Relaxed structures: Ho on Cd2SeTe(001)

The contact is strained to fit the semiconductor's face, in one or more orientations, and the learned potential PET-MAD chose the terminations. DFT then relaxed each cell, with the semiconductor's middle held.

A periodic cell with two interfaces (Cd27Ho23Se18Te16), relaxed in r2SCAN:
84
Lattice="4.5002 4.5008 0 -9.0005 4.5008 0 -1.881 -1.9913 42.8443" pbc="T T T"
Cd -2.25 2.25 0
Cd 2.25 2.25 0
Cd -2.25 6.751 0
Te -4.5 2.25 1.693
Te 0 2.25 1.693
Te -4.5 6.751 1.693
Cd 0 0 3.385
Cd -4.5 4.501 3.385
Cd 0 4.501 3.385
Se -6.75 4.501 4.854
Se -2.25 4.501 4.854
Se 2.25 4.501 4.854
Cd -2.25 2.25 6.324
Cd 2.25 2.25 6.324
Cd -2.25 6.751 6.324
Te -4.492 2.193 8.016
Te 0.044 2.059 8.065
Te -4.524 6.796 8.078
Cd -3.511 4.465 9.367
Cd -0.631 4.323 9.517
Cd -8.821 4.372 10.024
Cd -2.085 5.18 11.697
Se -1.268 1.284 11.804
Se -7.558 3.118 12.112
Cd 0.666 5.29 12.058
Se 1.885 2.3 12.462
Te -3.604 3.429 13.262
Ho 3.687 3.801 13.738
Ho -6.174 4.723 13.904
Ho -0.57 2.987 14.085
Te 1.502 4.726 15.689
Te -4.421 6.23 15.836
Te 0.71 0.918 15.878
Cd -5.084 2.445 15.854
Se -1.877 3.771 16.515
Ho 2.385 2.532 17.936
Ho -7.407 3.317 17.97
Ho -1.279 1.52 18.094
Ho -4.028 4.317 18.229
Ho -0.268 5.08 18.393
Ho -7.953 5.331 20.711
Ho -5.483 2.782 20.922
Ho -4.464 6.381 20.901
Ho -2.603 -0.013 20.979
Ho -2.027 3.597 21.05
Se 0.17 2.718 22.558
Ho -0.402 5.312 23.616
Ho -4.048 4.438 23.73
Ho 2.62 2.567 23.845
Ho -7.544 3.372 23.752
Ho -1.684 1.785 24.419
Se -6.218 4.938 25.726
Se -0.65 -0.359 25.923
Cd -1.917 4.414 26.094
Ho 1.058 3.963 26.662
Ho -4.87 2.653 26.827
Ho -4.153 6.271 26.935
Cd -2.096 2.137 27.903
Se -6.968 2.536 28.974
Se 0.571 2.561 29.025
Cd -3.864 4.176 29.499
Ho -4.553 0.707 29.815
Ho -8.394 4.61 30.138
Te -2.005 0.275 31.692
Te -2.047 4.698 31.946
Te -6.115 4.815 31.908
Cd -1.86 2.437 33.577
Cd -6.398 2.525 33.566
Cd 2.588 2.574 33.554
Se -8.654 2.535 35.042
Se -4.132 2.489 35.046
Se 0.37 2.505 35.051
Cd -4.131 0.259 36.52
Cd -8.631 4.76 36.52
Cd -4.131 4.76 36.52
Te -1.881 0.259 38.213
Te -6.381 4.76 38.213
Te -1.881 4.76 38.213
Cd -6.381 2.509 39.905
Cd -1.881 2.509 39.905
Cd -6.381 7.01 39.905
Se -8.631 2.509 41.374
Se -4.131 2.509 41.374
Se 0.369 2.509 41.374

A periodic cell with two interfaces (Cd45Ho51Se28Te26), relaxed in r2SCAN:
150
Lattice="4.5002 4.5008 0 -13.5007 9.0015 0 4.4484 0.4127 44.4065" pbc="T T T"
Cd -2.25 2.25 0
Cd 2.25 2.25 0
Cd -6.75 6.751 0
Cd -2.25 6.751 0
Cd -6.75 11.252 0
Te 0 2.25 1.693
Te -9.001 6.751 1.693
Te -4.5 6.751 1.693
Te 0 6.751 1.693
Te -9.001 11.252 1.693
Cd -4.5 4.501 3.385
Cd 0 4.501 3.385
Cd 4.5 4.501 3.385
Cd -9.001 9.002 3.385
Cd -4.5 9.002 3.385
Se -2.25 4.501 4.854
Se 2.25 4.501 4.854
Se -11.251 9.002 4.854
Se -6.75 9.002 4.854
Se -2.25 9.002 4.854
Cd -2.25 2.25 6.324
Cd 2.25 2.25 6.324
Cd -6.75 6.751 6.324
Cd -2.25 6.751 6.324
Cd -6.75 11.252 6.324
Te -0.004 2.173 8.034
Te -4.526 7.101 7.952
Te 0.011 6.795 8.071
Te -8.97 11.227 8.078
Te -9.015 6.806 8.2
Cd -0.819 4.389 9.546
Cd -3.544 4.646 9.558
Cd -6.461 5.507 9.705
Cd 4.71 4.426 9.798
Cd -8.899 9.094 9.972
Cd -2.043 7.118 10.346
Cd -5.057 9.554 10.537
Se -11.193 9.598 11.267
Cd -4.557 6.998 11.548
Se -8.103 7.151 12.035
Se 3.291 4.619 12.139
Se -7.276 10.651 12.118
Se 0.119 7.763 12.188
Se -0.503 3.968 12.269
Ho -2.271 9.233 12.745
Ho 0.832 1.74 13.291
Ho -2.813 5.232 13.282
Ho 1.255 5.668 13.534
Ho -6.232 8.525 13.537
Ho -10.227 8.009 13.566
Cd -9.615 11.164 13.613
Te -5.165 5.983 15.224
Cd -1.422 7.234 15.342
Te -4.402 9.982 15.357
Te 5.424 4.043 15.508
Te -2.347 3.149 15.619
Te 1.517 3.525 15.683
Te -8.271 9.13 15.767
Ho -3.043 5.709 17.577
Ho -5.514 8.2 17.623
Ho -2.113 9.238 17.735
Ho 2.321 1.092 17.767
Ho 3.282 4.561 17.869
Ho -0.441 3.507 17.986
Ho 0.417 6.825 17.992
Ho -7.742 11.062 17.992
Ho -4.381 11.764 18.006
Ho -5.077 6.213 20.506
Ho 3.629 2.405 20.586
Ho -2.506 3.877 20.622
Ho 4.695 5.893 20.569
Ho -1.621 7.269 20.642
Ho -4.006 9.717 20.62
Ho 1.174 4.858 20.655
Ho -7.359 8.855 20.684
Ho -6.392 12.502 20.736
Ho -0.508 3.305 23.282
Ho 0.466 6.791 23.251
Ho 3.309 4.433 23.388
Ho -2.992 5.875 23.439
Ho -7.937 10.872 23.373
Ho -4.371 11.832 23.354
Ho 2.139 1.14 23.53
Ho -5.337 8.366 23.515
Ho -1.881 9.386 23.637
Ho 1.186 4.62 25.836
Ho 1.854 8.15 25.925
Ho -6.44 12.427 25.913
Ho -7.44 8.818 26.072
Ho -1.45 7.087 26.286
Ho 4.347 5.832 26.407
Ho -4.939 6.387 26.55
Ho -4.026 9.965 26.505
Ho 3.675 2.183 26.613
Se -0.645 4.125 27.892
Se 6.365 4.973 28.243
Se 0.011 8.601 28.222
Cd -6.9 10.701 28.305
Se -3.267 7.894 28.443
Se -7.073 7.067 28.472
Se 3.063 4.165 28.659
Ho 1.177 6.208 28.93
Ho -9.293 8.49 29.472
Ho -2.55 5.396 29.567
Ho 0.946 2.642 29.755
Ho -5.414 8.756 30.041
Ho 5.15 2.972 30.617
Ho -1.466 8.37 30.913
Te 2.573 7.403 31.293
Cd -0.058 5.41 31.542
Te -4.474 6.356 31.675
Se -7.601 9.374 31.704
Cd 2.467 1.053 31.768
Te -3.687 9.853 32.552
Cd -5.594 12.068 32.604
Cd 0.743 3.024 32.969
Te 3.905 3.128 33.45
Ho -6.48 7.82 33.723
Ho 2.307 5.718 33.849
Te -0.501 7.392 33.792
Cd 5.26 5.394 34.755
Cd -3.429 7.847 34.755
Cd -9.197 8.802 34.993
Cd -0.347 4.463 35.102
Cd -0.081 9.918 35.302
Se -6.762 9.232 36.261
Se 2.115 4.995 36.542
Se -2.343 4.877 36.716
Se 6.876 4.913 36.726
Se -2.329 9.423 36.66
Cd 2.198 2.663 38.082
Cd -2.302 7.164 38.082
Cd 2.198 7.164 38.082
Cd -6.802 11.665 38.082
Cd -2.302 11.665 38.082
Te 4.448 2.663 39.775
Te -4.552 7.164 39.775
Te -0.052 7.164 39.775
Te 4.448 7.164 39.775
Te -4.552 11.665 39.775
Cd -0.052 4.914 41.467
Cd 4.448 4.914 41.467
Cd -9.052 9.414 41.467
Cd -4.552 9.414 41.467
Cd -0.052 9.414 41.467
Se -2.302 4.914 42.936
Se 2.198 4.914 42.936
Se 6.699 4.914 42.936
Se -6.802 9.414 42.936
Se -2.302 9.414 42.936
